Relaxed structures from a DFT study of these cases:
- atomic N on the Cu(100) surface; 1.7 N atoms/nm²
- subsurface interstitial N under the Cu(100) surface; 1.7 N atoms/nm²
- inward diffusion of N at the Cu(100) surface; 1.7 N atoms/nm²
- outward diffusion of N at the Cu(100) surface; 1.7 N atoms/nm²
- the transition state for diffusion of N into the Cu(100) surface; 1.7 N atoms/nm²

They can include metastable forms, forms that only their symmetry keeps from distorting, and reference structures, such as a clean host or a free molecule. Many lattices were held, and may come from another functional. Learned potentials proposed many of the starting structures, and made any amorphous part.

A slab (63 Cu and 1 N atoms), relaxed in rev-vdW-DF2 with the first 18 atoms held:
64
Lattice="7.6515 0 0 0 7.6515 0 0 0 24.3" pbc="T T F"
Cu 1.275 1.275 5.5
Cu 3.826 1.275 5.5
Cu 6.376 1.275 5.5
Cu 1.275 3.826 5.5
Cu 3.826 3.826 5.5
Cu 6.376 3.826 5.5
Cu 1.275 6.376 5.5
Cu 3.826 6.376 5.5
Cu 6.376 6.376 5.5
Cu 0 0 7.303
Cu 2.55 0 7.303
Cu 5.101 0 7.303
Cu 0 2.55 7.303
Cu 2.55 2.55 7.303
Cu 5.101 2.55 7.303
Cu 0 5.101 7.303
Cu 2.55 5.101 7.303
Cu 5.101 5.101 7.303
Cu 1.276 1.272 9.114
Cu 3.826 1.277 9.117
Cu 6.375 1.277 9.116
Cu 1.276 3.83 9.115
Cu 3.826 3.825 9.118
Cu 6.375 3.825 9.117
Cu 1.276 6.376 9.115
Cu 3.821 6.376 9.115
Cu 6.38 6.376 9.114
Cu 0 0 10.926
Cu 2.549 0 10.926
Cu 0.004 2.55 10.922
Cu 2.546 2.551 10.922
Cu 5.101 2.55 10.932
Cu 0 5.102 10.926
Cu 2.55 5.102 10.926
Cu 5.101 5.105 10.922
Cu 5.101 7.648 10.922
Cu 1.275 1.278 12.738
Cu 3.826 1.276 12.733
Cu 6.376 1.276 12.733
Cu 1.276 3.825 12.738
Cu 3.826 3.826 12.733
Cu 6.376 3.826 12.733
Cu 1.275 6.377 12.745
Cu 3.827 6.376 12.738
Cu 6.374 6.376 12.738
Cu 5.101 0.001 14.544
Cu 5.102 2.549 14.538
Cu -0.001 2.551 14.544
Cu 2.553 2.551 14.543
Cu 5.101 5.099 14.543
Cu 2.551 0.005 14.551
Cu 7.648 0.004 14.552
Cu 2.552 5.1 14.55
Cu 7.648 5.1 14.551
Cu 1.276 1.264 16.294
Cu 1.277 3.844 16.294
Cu 1.275 6.378 16.314
Cu 3.809 6.375 16.293
Cu 6.389 6.375 16.294
Cu 3.782 1.232 16.382
Cu 6.42 1.231 16.383
Cu 3.782 3.87 16.382
Cu 6.421 3.87 16.382
N 5.101 2.551 16.789

A slab (63 Cu and 1 N atoms), relaxed in rev-vdW-DF2 with the first 18 atoms held:
64
Lattice="7.6515 0 0 0 7.6515 0 0 0 24.3" pbc="T T F"
Cu 1.275 1.275 5.5
Cu 3.826 1.275 5.5
Cu 6.376 1.275 5.5
Cu 1.275 3.826 5.5
Cu 3.826 3.826 5.5
Cu 6.376 3.826 5.5
Cu 1.275 6.376 5.5
Cu 3.826 6.376 5.5
Cu 6.376 6.376 5.5
Cu 0 0 7.303
Cu 2.55 0 7.303
Cu 5.101 0 7.303
Cu 0 2.55 7.303
Cu 2.55 2.55 7.303
Cu 5.101 2.55 7.303
Cu 0 5.101 7.303
Cu 2.55 5.101 7.303
Cu 5.101 5.101 7.303
Cu 1.267 1.267 9.111
Cu 3.833 1.268 9.111
Cu 6.375 1.277 9.119
Cu 1.267 3.833 9.111
Cu 3.833 3.833 9.111
Cu 6.375 3.823 9.119
Cu 1.277 6.375 9.119
Cu 3.823 6.375 9.119
Cu 6.375 6.375 9.113
Cu 2.548 2.548 10.844
Cu 5.119 2.548 10.939
Cu 7.628 2.548 10.939
Cu 2.549 5.12 10.939
Cu 5.111 5.111 10.934
Cu 7.638 5.111 10.934
Cu 2.548 7.628 10.939
Cu 5.111 7.638 10.934
Cu 7.637 7.637 10.935
Cu 1.186 1.186 12.795
Cu 3.908 1.186 12.794
Cu 6.373 1.259 12.786
N 2.547 2.547 12.792
Cu 6.373 3.839 12.786
Cu 1.186 3.908 12.794
Cu 3.908 3.908 12.793
Cu 1.259 6.373 12.786
Cu 3.839 6.373 12.786
Cu 6.374 6.374 12.787
Cu 5.124 2.547 14.643
Cu 7.619 2.547 14.644
Cu 2.547 5.125 14.643
Cu 5.111 5.111 14.643
Cu 7.635 5.111 14.643
Cu 2.547 7.619 14.644
Cu 5.111 7.635 14.643
Cu 7.635 7.635 14.644
Cu 2.546 2.547 14.748
Cu 1.256 1.257 16.407
Cu 3.841 1.256 16.407
Cu 6.373 1.265 16.41
Cu 1.256 3.841 16.407
Cu 3.841 3.841 16.407
Cu 6.372 3.833 16.41
Cu 1.265 6.373 16.411
Cu 3.833 6.373 16.411
Cu 6.374 6.374 16.418

A slab (63 Cu and 1 N atoms), relaxed in rev-vdW-DF2 with the first 18 atoms held:
64
Lattice="7.6515 0 0 0 7.6515 0 0 0 24.3" pbc="T T F"
Cu 1.275 1.275 5.5
Cu 3.826 1.275 5.5
Cu 6.376 1.275 5.5
Cu 1.275 3.826 5.5
Cu 3.826 3.826 5.5
Cu 6.376 3.826 5.5
Cu 1.275 6.376 5.5
Cu 3.826 6.376 5.5
Cu 6.376 6.376 5.5
Cu 0 0 7.303
Cu 2.55 0 7.303
Cu 5.101 0 7.303
Cu 0 2.55 7.303
Cu 2.55 2.55 7.303
Cu 5.101 2.55 7.303
Cu 0 5.101 7.303
Cu 2.55 5.101 7.303
Cu 5.101 5.101 7.303
Cu 1.276 1.28 9.11
Cu 3.826 1.276 9.113
Cu 6.377 1.276 9.113
Cu 1.276 3.826 9.112
Cu 3.822 3.826 9.11
Cu 6.38 3.827 9.11
Cu 1.276 6.373 9.11
Cu 3.826 6.377 9.113
Cu 6.377 6.377 9.113
Cu 0.005 0.002 10.914
Cu 2.548 0.002 10.914
Cu 5.103 0.002 10.922
Cu 0.002 2.553 10.919
Cu 2.551 2.552 10.918
Cu 5.103 2.555 10.913
Cu 0.002 5.103 10.918
Cu 2.55 5.102 10.918
Cu 5.102 5.1 10.912
Cu 1.279 1.278 12.724
Cu 3.828 1.279 12.718
Cu 6.378 1.28 12.718
Cu 1.277 3.829 12.733
Cu 3.828 3.829 12.723
Cu 6.375 3.83 12.723
Cu 1.278 6.38 12.725
Cu 3.828 6.378 12.717
Cu 6.378 6.379 12.718
Cu 0.002 0.005 14.525
Cu 2.556 0.003 14.525
Cu 5.107 0.004 14.513
Cu 2.555 2.551 14.533
Cu 5.102 2.554 14.526
Cu 7.649 2.55 14.532
Cu 2.555 5.11 14.534
Cu 5.103 5.109 14.525
Cu 7.65 5.11 14.532
Cu 1.281 1.296 16.271
Cu 1.269 3.83 16.288
Cu 3.811 3.833 16.27
Cu 6.39 3.833 16.27
Cu 1.281 6.369 16.272
Cu 3.79 1.322 16.358
Cu 6.423 1.322 16.361
Cu 3.791 6.341 16.361
Cu 6.424 6.342 16.361
N 5.106 0.007 16.779

A slab (63 Cu and 1 N atoms), relaxed in rev-vdW-DF2 with the first 18 atoms held:
64
Lattice="7.6515 0 0 0 7.6515 0 0 0 24.3" pbc="T T F"
Cu 1.275 1.275 5.5
Cu 3.826 1.275 5.5
Cu 6.376 1.275 5.5
Cu 1.275 3.826 5.5
Cu 3.826 3.826 5.5
Cu 6.376 3.826 5.5
Cu 1.275 6.376 5.5
Cu 3.826 6.376 5.5
Cu 6.376 6.376 5.5
Cu 0 0 7.303
Cu 2.55 0 7.303
Cu 5.101 0 7.303
Cu 0 2.55 7.303
Cu 2.55 2.55 7.303
Cu 5.101 2.55 7.303
Cu 0 5.101 7.303
Cu 2.55 5.101 7.303
Cu 5.101 5.101 7.303
Cu 1.277 1.276 9.12
Cu 3.818 1.267 9.11
Cu 6.386 1.266 9.11
Cu 1.277 3.822 9.12
Cu 3.817 3.834 9.11
Cu 6.385 3.834 9.11
Cu 1.276 6.375 9.114
Cu 3.828 6.376 9.12
Cu 6.374 6.376 9.12
Cu 5.105 2.549 10.835
Cu 0.025 2.547 10.941
Cu 2.532 2.548 10.942
Cu 0.014 5.111 10.935
Cu 2.54 5.11 10.936
Cu 5.101 5.121 10.94
Cu 0.013 7.636 10.937
Cu 2.54 7.638 10.938
Cu 5.101 7.629 10.941
Cu 3.741 1.187 12.802
Cu 6.463 1.184 12.798
Cu 1.277 1.256 12.789
N 5.103 2.549 12.78
Cu 1.278 3.836 12.789
Cu 3.741 3.909 12.801
Cu 6.465 3.91 12.794
Cu 1.274 6.371 12.79
Cu 3.809 6.373 12.788
Cu 6.389 6.373 12.788
Cu 0.024 2.546 14.642
Cu 2.518 2.544 14.648
Cu 0.013 5.11 14.646
Cu 2.537 5.108 14.648
Cu 5.101 5.127 14.644
Cu 0.012 7.632 14.643
Cu 2.538 7.632 14.646
Cu 5.101 7.619 14.646
Cu 5.095 2.545 14.74
Cu 1.272 1.255 16.41
Cu 3.811 1.251 16.407
Cu 6.391 1.259 16.404
Cu 1.269 3.823 16.411
Cu 3.81 3.834 16.407
Cu 6.388 3.838 16.401
Cu 1.272 6.369 16.421
Cu 3.813 6.371 16.412
Cu 6.383 6.376 16.411

A slab (63 Cu and 1 N atoms), relaxed in rev-vdW-DF2 with the first 18 atoms held:
64
Lattice="7.6515 0 0 0 7.6515 0 0 0 24.3" pbc="T T F"
Cu 1.275 1.275 5.5
Cu 3.826 1.275 5.5
Cu 6.376 1.275 5.5
Cu 1.275 3.826 5.5
Cu 3.826 3.826 5.5
Cu 6.376 3.826 5.5
Cu 1.275 6.376 5.5
Cu 3.826 6.376 5.5
Cu 6.376 6.376 5.5
Cu 0 0 7.303
Cu 2.55 0 7.303
Cu 5.101 0 7.303
Cu 0 2.55 7.303
Cu 2.55 2.55 7.303
Cu 5.101 2.55 7.303
Cu 0 5.101 7.303
Cu 2.55 5.101 7.303
Cu 5.101 5.101 7.303
Cu 1.274 1.277 9.117
Cu 3.826 1.277 9.124
Cu 6.378 1.277 9.117
Cu 1.276 3.827 9.115
Cu 3.826 3.829 9.117
Cu 6.376 3.827 9.116
Cu 1.276 6.377 9.115
Cu 3.826 6.376 9.117
Cu 6.376 6.378 9.115
Cu 0.001 0.004 10.935
Cu 0.001 2.555 10.936
Cu 2.543 2.562 10.934
Cu 5.11 2.562 10.934
Cu 0 5.106 10.928
Cu 2.551 5.105 10.935
Cu 5.102 5.105 10.935
Cu 2.543 7.647 10.933
Cu 5.11 7.647 10.933
Cu 3.828 1.283 12.67
Cu 1.252 1.283 12.761
Cu 6.404 1.283 12.76
Cu 1.264 3.846 12.758
Cu 6.39 3.846 12.757
Cu 3.826 3.86 12.76
Cu 1.264 6.37 12.757
Cu 3.827 6.359 12.76
Cu 6.39 6.371 12.757
N 3.827 1.286 14.629
Cu 0.002 2.573 14.619
Cu 2.466 2.647 14.608
Cu 5.189 2.647 14.606
Cu 0.001 5.109 14.617
Cu 2.537 5.111 14.619
Cu 5.117 5.111 14.619
Cu 0.002 7.644 14.619
Cu 2.465 7.576 14.605
Cu 5.19 7.576 14.605
Cu 1.247 1.287 16.425
Cu 6.409 1.286 16.426
Cu 1.264 3.849 16.421
Cu 6.388 3.847 16.419
Cu 3.827 3.869 16.426
Cu 1.265 6.375 16.419
Cu 3.828 6.358 16.424
Cu 6.39 6.374 16.42
Cu 3.829 1.287 16.576
